Relaxed structures: R-3m Ti5Al2C3(0001) on P63/mcm Zr5Al3C(0001)

7 cells of Ti5Al2C3(0001) on 1 of Zr5Al3C(0001), with [41-50] along [11-20]; the film is strained by +2.5% and +2.5% in the plane and −1.2% along its normal. The learned potential PET-MAD placed the film on the substrate, for up to three pairs of terminations. DFT then relaxed up to 6 Å on each side of the interface, with the rest of the substrate held and the rest of the film rigid, and the same atoms of each slab alone.

The interface (29 Al, 26 C, 35 Ti and 25 Zr atoms), relaxed in r2SCAN+rVV10:
115
Lattice="8.2969 0 0 -4.1485 7.1853 0 0 0 40.96" pbc="T T F"
Al -0.843 7.184 6.541
Al -1.653 2.865 6.553
Al 2.497 4.323 6.558
Zr 6.385 0.004 6.675
Zr 0.958 1.658 6.675
Zr -3.192 5.537 6.675
Zr 4.149 2.39 7.708
Zr 0.002 4.794 7.713
C 0 0.001 7.818
Al 4.908 0.002 9.214
Al 1.698 2.941 9.209
Al -2.452 4.246 9.208
Zr 1.857 0.001 9.342
Zr -0.925 1.609 9.345
Zr 3.224 5.58 9.346
C 0.003 0.001 10.704
Zr 4.15 2.397 10.717
Zr -0.001 4.788 10.715
Al 3.324 0 12.125
Zr 6.44 0 12.125
Zr 0.928 1.608 12.125
Al -1.662 2.879 12.125
Al 2.486 4.306 12.125
Zr -3.22 5.577 12.125
C 0 0 13.529
Zr 4.149 2.395 13.529
Zr 0 4.79 13.529
Al 0.858 7.176 14.791
Zr 3.234 5.606 14.854
Zr 7.358 1.601 14.985
Al 1.66 2.895 14.973
Al 5.774 4.243 15.035
Zr -2.31 7.157 14.989
Zr 4.173 2.101 16.383
Zr -0.118 4.99 16.351
C 4.116 7.162 16.398
Al 2.474 4.24 17.182
Zr 6.402 0.004 17.766
Zr 0.92 1.545 17.815
Zr 4.986 5.572 17.844
Al 6.519 2.93 17.885
Al -0.807 7.051 18.299
Zr 0.421 4.475 18.846
Zr 3.862 2.589 18.875
C 8.152 0.058 19.335
Ti -0.749 1.744 20.661
Ti 2.904 5.979 20.709
Ti -2.622 7.039 20.707
Ti 4.584 0.688 20.828
Ti 5.263 3.933 20.837
Ti 2.075 2.917 20.881
Ti -0.237 4.965 21.037
C 3.982 2.521 21.735
C 6.375 0.449 21.847
C 0.979 1.492 21.874
C -1.365 3.511 21.909
C 1.615 4.606 21.903
C 4.589 5.614 21.866
C -0.791 6.684 21.924
Ti 8.124 0.132 23.136
Ti 2.776 1.159 23.136
Ti 5.771 2.165 23.118
Ti 3.389 4.255 23.129
Ti 0.396 3.183 23.18
Ti -1.977 5.29 23.18
Ti 1.052 6.296 23.174
C 4.565 0.819 24.431
C -0.771 1.836 24.428
C 2.202 2.87 24.431
C 5.155 3.886 24.428
C -0.171 4.921 24.441
C 2.795 5.946 24.43
C -2.544 6.977 24.433
Ti 6.349 0.472 25.485
Ti 1.016 1.499 25.485
Ti 3.979 2.525 25.485
Ti -1.355 3.552 25.485
Ti 1.608 4.578 25.485
Ti 4.572 5.605 25.485
Ti -0.762 6.631 25.485
Al 8.129 0.129 27.754
Al 2.796 1.156 27.754
Al 5.759 2.182 27.754
Al 0.425 3.209 27.754
Al 3.388 4.235 27.754
Al -1.946 5.262 27.754
Al 1.018 6.288 27.754
Ti 6.351 0.469 29.982
Ti 1.017 1.495 29.982
Ti 3.98 2.522 29.982
Ti -1.353 3.548 29.982
Ti 1.61 4.575 29.982
Ti 4.573 5.601 29.982
Ti -0.761 6.628 29.982
C 4.573 0.811 31.108
C -0.761 1.837 31.108
C 2.203 2.864 31.108
C 5.166 3.89 31.108
C -0.168 4.917 31.108
C 2.795 5.943 31.108
C -2.538 6.97 31.108
Ti 8.129 0.127 32.249
Ti 2.795 1.153 32.249
Ti 5.758 2.18 32.249
Ti 0.424 3.206 32.249
Ti 3.388 4.232 32.249
Ti -1.946 5.259 32.249
Ti 1.017 6.285 32.249
Al 6.358 0.469 34.449
Al 1.025 1.496 34.449
Al 3.988 2.522 34.449
Al -1.346 3.549 34.449
Al 1.617 4.575 34.449
Al 4.58 5.602 34.449
Al -0.753 6.628 34.449

The strained slab of R-3m Ti5Al2C3(0001) alone (14 Al, 21 C and 35 Ti atoms), relaxed in r2SCAN+rVV10:
70
Lattice="8.2969 0 0 -4.1485 7.1853 0 0 0 26.88" pbc="T T F"
Ti 4.563 0.821 6.629
Ti -0.77 1.847 6.629
Ti 2.193 2.874 6.629
Ti 5.156 3.9 6.629
Ti -0.178 4.927 6.629
Ti 2.785 5.953 6.629
Ti -2.548 6.98 6.629
C 6.349 0.479 7.603
C 1.015 1.505 7.603
C 3.978 2.532 7.603
C -1.355 3.558 7.603
C 1.608 4.585 7.603
C 4.571 5.611 7.603
C -0.763 6.638 7.603
Ti 8.127 0.136 8.934
Ti 2.793 1.163 8.934
Ti 5.756 2.189 8.934
Ti 0.423 3.216 8.934
Ti 3.386 4.242 8.934
Ti -1.948 5.269 8.934
Ti 1.015 6.295 8.934
C 4.571 0.818 10.199
C -0.763 1.845 10.199
C 2.2 2.871 10.199
C 5.163 3.898 10.199
C -0.171 4.924 10.199
C 2.793 5.951 10.199
C -2.541 6.977 10.199
Ti 6.352 0.476 11.248
Ti 1.018 1.502 11.248
Ti 3.981 2.529 11.248
Ti -1.353 3.555 11.248
Ti 1.611 4.582 11.248
Ti 4.574 5.608 11.248
Ti -0.76 6.635 11.248
Al 8.132 0.133 13.517
Al 2.798 1.159 13.517
Al 5.761 2.186 13.517
Al 0.427 3.212 13.517
Al 3.39 4.239 13.517
Al -1.943 5.265 13.517
Al 1.02 6.292 13.517
Ti 6.353 0.472 15.744
Ti 1.019 1.499 15.744
Ti 3.982 2.525 15.744
Ti -1.351 3.552 15.744
Ti 1.612 4.578 15.744
Ti 4.575 5.604 15.744
Ti -0.759 6.631 15.744
C 4.575 0.814 16.871
C -0.758 1.841 16.871
C 2.205 2.867 16.871
C 5.168 3.894 16.871
C -0.166 4.92 16.871
C 2.797 5.947 16.871
C -2.536 6.973 16.871
Ti 8.131 0.13 18.012
Ti 2.797 1.157 18.012
Ti 5.76 2.183 18.012
Ti 0.427 3.209 18.012
Ti 3.39 4.236 18.012
Ti -1.944 5.262 18.012
Ti 1.019 6.289 18.012
Al 6.361 0.473 20.212
Al 1.027 1.499 20.212
Al 3.99 2.525 20.212
Al -1.344 3.552 20.212
Al 1.619 4.578 20.212
Al 4.583 5.605 20.212
Al -0.751 6.631 20.212

The interface (29 Al, 26 C, 35 Ti and 25 Zr atoms), relaxed in r2SCAN+rVV10:
115
Lattice="8.2969 0 0 -4.1485 7.1853 0 0 0 43.2" pbc="T T F"
Zr 4.165 2.409 7.366
Zr -0.017 4.783 7.366
C -4.147 7.183 8.393
Al 3.339 0.003 8.727
Al 2.476 4.295 8.729
Zr 6.237 0.003 8.808
Zr 1.031 1.785 8.812
Al -1.668 2.89 8.761
Zr -3.115 5.398 8.811
C -4.147 7.182 9.929
Zr 4.141 2.394 10.092
Zr 0.005 4.798 10.091
Zr 1.872 0.001 11.504
Al 4.955 0.002 11.523
Zr -0.933 1.618 11.507
Al 1.67 2.898 11.523
Al -2.474 4.287 11.521
Zr 3.216 5.566 11.505
C 0 0 12.891
Zr 4.149 2.395 12.891
Zr 0 4.79 12.891
Al 3.324 0 14.296
Zr 6.44 0 14.296
Zr 0.928 1.608 14.296
Al -1.662 2.879 14.296
Al 2.486 4.306 14.296
Zr -3.22 5.577 14.296
C -0.001 0.001 15.716
Zr 4.14 2.403 15.732
Zr 0.006 4.785 15.72
Zr -0.949 1.643 17.049
Zr 1.892 0.008 17.057
Zr 3.203 5.548 17.051
Al 1.666 2.935 17.17
Al -2.45 4.277 17.163
Al 0.776 7.169 17.151
C 8.288 0.004 18.51
Zr 4.138 2.405 18.683
Zr 0.002 4.8 18.803
Zr 0.91 1.631 19.687
Zr -3.204 5.589 19.689
Zr 2.271 7.183 19.681
Al 3.303 0.023 20.007
Al 6.623 2.865 19.991
Al 2.504 4.331 20.008
Ti 4.154 2.394 22.123
Ti 1.758 0.316 22.298
Ti 7.156 1.359 22.293
Ti 1.17 3.422 22.264
Ti -1.756 4.471 22.257
Ti 3.553 5.51 22.301
Ti 0.61 6.476 22.257
C 5.331 1.024 23.261
C 2.388 2.061 23.265
C -0.59 3.087 23.318
C 4.757 4.091 23.261
C 1.781 5.118 23.32
C -1.161 6.157 23.318
C -4.138 7.184 23.361
Ti 3.573 0.698 24.566
Ti 0.61 1.716 24.605
Ti 5.919 2.73 24.564
Ti 2.985 3.747 24.568
Ti 0.01 4.789 24.594
Ti -2.949 5.806 24.605
Ti 2.37 6.843 24.604
C 1.794 0.342 25.868
C 7.121 1.37 25.867
C 4.161 2.395 25.863
C 1.201 3.421 25.87
C -1.768 4.444 25.869
C 3.568 5.47 25.867
C 0.603 6.502 25.869
Ti 5.35 1.021 26.918
Ti 2.386 2.047 26.918
Ti -0.577 3.074 26.918
Ti 4.757 4.1 26.918
Ti 1.794 5.127 26.918
Ti -1.169 6.153 26.918
Ti -4.133 7.18 26.918
Al 3.572 0.681 29.187
Al 0.609 1.707 29.187
Al 5.942 2.734 29.187
Al 2.979 3.76 29.187
Al 0.016 4.787 29.187
Al -2.947 5.813 29.187
Al 2.387 6.84 29.187
Ti 5.347 1.024 31.414
Ti 2.384 2.05 31.414
Ti -0.579 3.077 31.414
Ti 4.754 4.103 31.414
Ti 1.791 5.13 31.414
Ti -1.172 6.156 31.414
Ti -4.135 7.183 31.414
C 1.791 0.34 32.541
C 7.125 1.366 32.541
C 4.162 2.393 32.541
C 1.199 3.419 32.541
C -1.764 4.445 32.541
C 3.569 5.472 32.541
C 0.606 6.498 32.541
Ti 3.569 0.682 33.682
Ti 0.606 1.708 33.682
Ti 5.94 2.735 33.682
Ti 2.977 3.761 33.682
Ti 0.013 4.787 33.682
Ti -2.95 5.814 33.682
Ti 2.384 6.84 33.682
Al 0.017 0.004 35.881
Al 5.351 1.03 35.881
Al 2.388 2.057 35.881
Al -0.575 3.083 35.881
Al 4.758 4.109 35.881
Al 1.795 5.136 35.881
Al -1.168 6.162 35.881

The interface (29 Al, 26 C, 35 Ti and 25 Zr atoms), relaxed in r2SCAN+rVV10:
115
Lattice="8.2969 0 0 -4.1485 7.1853 0 0 0 40.96" pbc="T T F"
Al -1.653 2.865 6.767
Al 2.497 4.323 6.771
Al -0.843 7.184 6.755
Zr 6.385 0.004 6.888
Zr 0.958 1.658 6.888
Zr -3.192 5.537 6.889
Zr 4.149 2.39 7.922
Zr 0.002 4.794 7.926
C 0 0.001 8.031
Al 4.908 0.002 9.428
Al 1.698 2.941 9.423
Al -2.452 4.246 9.421
Zr 1.857 0.001 9.555
Zr -0.925 1.609 9.559
Zr 3.224 5.58 9.559
C 0.003 0.001 10.917
Zr 4.15 2.397 10.93
Zr -0.001 4.788 10.928
Al 3.324 0 12.339
Zr 6.44 0 12.339
Zr 0.928 1.608 12.339
Al -1.662 2.879 12.339
Al 2.486 4.306 12.339
Zr -3.22 5.577 12.339
C 0 0 13.743
Zr 4.149 2.395 13.743
Zr 0 4.79 13.743
Al 5.815 4.295 15.115
Zr 3.216 5.564 15.142
Zr 7.37 1.601 15.178
Al 1.67 2.886 15.248
Zr -2.292 7.178 15.16
Al 0.809 7.174 15.212
Zr 4.204 2.414 16.593
Zr -0.037 4.776 16.603
C 4.151 7.162 16.556
Al 3.397 0.035 17.802
Al 2.393 4.15 17.924
Zr 5.126 5.469 17.857
Zr 0.904 1.554 18.027
Al -1.681 2.935 18.017
Zr 2.329 7.175 17.983
C -3.955 6.885 19.318
Zr 4.072 2.241 19.66
Zr 0.014 5.118 19.666
Al 3.179 5.257 20.195
Al 2.277 0.018 20.304
Al -1.415 2.474 20.593
Al 1.484 3.044 20.629
Al -2.625 4.644 20.703
Al 5.53 0.044 20.871
Al -0.065 0.456 21.053
Ti 2.014 5.047 22.84
Ti 4.429 2.977 22.858
Ti -0.89 3.99 22.894
Ti -0.34 7.084 22.93
Ti 6.769 0.944 23.05
Ti 1.464 1.849 22.966
Ti -3.289 6.06 23.004
C 2.644 3.312 23.998
C 5.612 4.325 24.05
C 0.275 5.365 24.01
C 2.063 0.209 24.104
C 4.985 1.274 24.072
C -0.303 2.302 24.086
C 3.215 6.381 24.088
Ti 0.273 0.568 25.221
Ti 3.238 1.615 25.18
Ti 6.184 2.646 25.189
Ti 0.886 3.66 25.154
Ti 3.81 4.662 25.155
Ti -1.493 5.682 25.183
Ti 1.443 6.72 25.186
Al 6.789 0.904 27.441
Al 1.455 1.93 27.441
Al 4.418 2.957 27.441
Al -0.915 3.983 27.441
Al 2.048 5.01 27.441
Al -3.286 6.036 27.441
Al -0.323 7.063 27.441
Ti 0.268 0.561 29.71
Ti 3.231 1.587 29.71
Ti 6.194 2.614 29.71
Ti 0.86 3.64 29.71
Ti 3.823 4.667 29.71
Ti -1.51 5.693 29.71
Ti 1.453 6.72 29.71
C 2.046 0.219 30.757
C 5.009 1.245 30.757
C -0.325 2.272 30.757
C 2.638 3.298 30.757
C 5.602 4.325 30.757
C 0.268 5.351 30.757
C 3.231 6.378 30.757
Ti 6.786 0.904 32.012
Ti 1.453 1.93 32.012
Ti 4.416 2.957 32.012
Ti -0.918 3.983 32.012
Ti 2.045 5.01 32.012
Ti -3.288 6.036 32.012
Ti -0.325 7.062 32.012
C 0.268 0.56 33.341
C 3.231 1.587 33.341
C 6.194 2.613 33.341
C 0.86 3.64 33.341
C 3.824 4.666 33.341
C -1.51 5.693 33.341
C 1.453 6.719 33.341
Ti 2.045 0.219 34.29
Ti 5.008 1.246 34.29
Ti -0.326 2.272 34.29
Ti 2.638 3.299 34.29
Ti 5.601 4.325 34.29
Ti 0.267 5.352 34.29
Ti 3.23 6.378 34.29

The strained slab of R-3m Ti5Al2C3(0001) alone (14 Al, 21 C and 35 Ti atoms), relaxed in r2SCAN+rVV10:
70
Lattice="8.2969 0 0 -4.1485 7.1853 0 0 0 26.88" pbc="T T F"
Al 0.28 0.566 6.661
Al 3.243 1.593 6.661
Al 6.206 2.619 6.661
Al 0.872 3.646 6.661
Al 3.835 4.672 6.661
Al -1.498 5.699 6.661
Al 1.465 6.725 6.661
Ti 6.802 0.898 8.847
Ti 1.468 1.925 8.847
Ti 4.431 2.951 8.847
Ti -0.903 3.978 8.847
Ti 2.06 5.004 8.847
Ti -3.273 6.031 8.847
Ti -0.31 7.057 8.847
C 2.058 0.217 9.993
C 5.021 1.244 9.993
C -0.313 2.27 9.993
C 2.65 3.297 9.993
C 5.614 4.323 9.993
C 0.28 5.35 9.993
C 3.243 6.376 9.993
Ti 0.277 0.562 11.107
Ti 3.24 1.589 11.107
Ti 6.203 2.615 11.107
Ti 0.869 3.642 11.107
Ti 3.832 4.668 11.107
Ti -1.501 5.695 11.107
Ti 1.462 6.721 11.107
Al 6.797 0.898 13.363
Al 1.463 1.925 13.363
Al 4.426 2.951 13.363
Al -0.907 3.977 13.363
Al 2.056 5.004 13.363
Al -3.278 6.03 13.363
Al -0.315 7.057 13.363
Ti 0.275 0.555 15.632
Ti 3.239 1.582 15.632
Ti 6.202 2.608 15.632
Ti 0.868 3.635 15.632
Ti 3.831 4.661 15.632
Ti -1.503 5.688 15.632
Ti 1.461 6.714 15.632
C 2.054 0.213 16.678
C 5.017 1.239 16.678
C -0.317 2.266 16.678
C 2.646 3.292 16.678
C 5.609 4.319 16.678
C 0.276 5.345 16.678
C 3.239 6.372 16.678
Ti 6.794 0.898 17.934
Ti 1.46 1.924 17.934
Ti 4.423 2.951 17.934
Ti -0.91 3.977 17.934
Ti 2.053 5.004 17.934
Ti -3.281 6.03 17.934
Ti -0.318 7.057 17.934
C 0.276 0.555 19.263
C 3.239 1.581 19.263
C 6.202 2.608 19.263
C 0.868 3.634 19.263
C 3.831 4.66 19.263
C -1.502 5.687 19.263
C 1.461 6.713 19.263
Ti 2.053 0.213 20.212
Ti 5.016 1.24 20.212
Ti -0.318 2.266 20.212
Ti 2.645 3.293 20.212
Ti 5.608 4.319 20.212
Ti 0.275 5.346 20.212
Ti 3.238 6.372 20.212
